Relaxed structures: Pm-3m FeCo(110) on Amm2 BaTiO3(010)

2 cells of FeCo(110) on 1 of BaTiO3(010), with [1-10] along [100]; the film is strained by +0.5% and −0.7% in the plane and +0.1% along its normal. The learned potential PET-MAD placed the film on the substrate, for up to three pairs of terminations. DFT then relaxed up to 6 Å on each side of the interface, with the rest of the substrate held and the rest of the film rigid, and the same atoms of each slab alone.

The strained slab of Pm-3m FeCo(110) alone (12 Co and 12 Fe atoms), relaxed in r2SCAN+rVV10:
24
Lattice="3.9716 0 0 0 5.6833 0 0 0 23.04" pbc="T T F"
Fe 2.528 0.102 6.526
Fe 2.528 2.943 6.526
Co 0.542 1.522 6.621
Co 0.542 4.364 6.621
Fe 0.542 0.102 8.515
Co 2.528 1.522 8.538
Fe 0.542 2.943 8.515
Co 2.528 4.364 8.538
Fe 2.527 0.102 10.531
Co 0.541 1.522 10.534
Fe 2.527 2.943 10.531
Co 0.541 4.364 10.534
Fe 0.541 0.102 12.521
Co 2.527 1.522 12.521
Fe 0.541 2.943 12.521
Co 2.527 4.364 12.521
Fe 2.527 0.102 14.523
Co 0.541 1.522 14.523
Fe 2.527 2.943 14.523
Co 0.541 4.364 14.523
Fe 0.541 0.102 16.525
Co 2.527 1.522 16.525
Fe 0.541 2.943 16.525
Co 2.527 4.364 16.525
